Crystal record: BiSb3S4TeSe (Cm)

BiSb3S4TeSe was modelled from Bi2S2Te (R3m; itself a constructed crystal) by replacing 75% of the Bi by Sb in an ordered pattern, then replacing 50% of the Te by Se in an ordered pattern.

Our DFT code relaxed the cell in r2SCAN+D3(BJ), with our DFT code's soft PAW datasets, plane waves to 500 eV, Gaussian smearing of 0.02 eV. That geometry also served for G0W0@r2SCAN (VASP). A copy was also relaxed with rVV10 (our DFT code).

Computing times, on virtual CPUs of a shared AMD EPYC server
Method | k-points | One run
r2SCAN+D3(BJ) (our DFT code) | 7×4×7 | 2.9 min on 1 CPU
r2SCAN+D3(BJ) (VASP) | 7×4×7 | not given
rVV10 (our DFT code) | 7×4×7 | 2.1 min on 1 CPU
r2SCAN+rVV10 (VASP) | 7×4×7 | not given
DD-RSH-CAM (our DFT code) | 4×2×4 | 82 s on 2 CPUs
HSE06+D3(BJ) (our DFT code) | 4×2×4 | 83 s on 2 CPUs
G0W0@r2SCAN (VASP) | 4×2×4 | not given
evGW0@r2SCAN (VASP) | 3×2×3 | not given
One run is the wall time to compute the 10-atom cell from scratch, at fixed geometry with those k-points, plus any analysis of its bands, orbitals and charges, which differs between methods. One run of DD-RSH-CAM (our DFT code) leaves out the run for its permittivity. Semilocal runs correct the energies, forces and stresses of HSE06+D3(BJ) (our DFT code) for a coarse k-mesh, and a single run's time leaves them out.

The G0W0@r2SCAN gap is rough, as its basis and k-mesh aren't fully converged. Spin-orbit coupling is left out of the properties listed below, though the crystal holds Bi, Sb and Te. The formation energy's elemental references include the S8 molecule.

Property | Method and value
Band gap (eV) | r2SCAN+D3(BJ) gives 0.77, G0W0@r2SCAN gives 0.94, rVV10 gives 0.46
Formation energy (eV/atom) | r2SCAN+D3(BJ) gives −0.330, rVV10 gives −0.345
Volume per atom (Å³) | r2SCAN+D3(BJ) gives 27.11, rVV10 gives 27.75
Bulk modulus (GPa) | rVV10 gives 32

In r2SCAN+D3(BJ) the gap is direct in this ordered cell. The self-consistent evGW0@r2SCAN in the program VASP gives a band gap of 0.93 eV.

At 0 K, r2SCAN+D3(BJ) finds no imaginary vibration at the zone centre.

The crystal is monoclinic (Cm). Its primitive cell in POSCAR format:
BiSb3S4TeSe
1.0
4.0054 0 0
0 7.0296 -0.022
-2.0027 -1.2012 9.6329
S Se Te Sb Bi
4 1 1 3 1
Direct
0.087 0.6802 0.1739
0.5871 0.2148 0.1741
0.2513 0.0681 0.5026
0.7526 0.6111 0.5053
0.9154 0.2976 0.8308
0.3998 0.7978 0.7996
0.9876 0.9981 0.9752
0.5004 0.4903 0.0008
0.6828 0.8905 0.3656
0.1764 0.3982 0.3528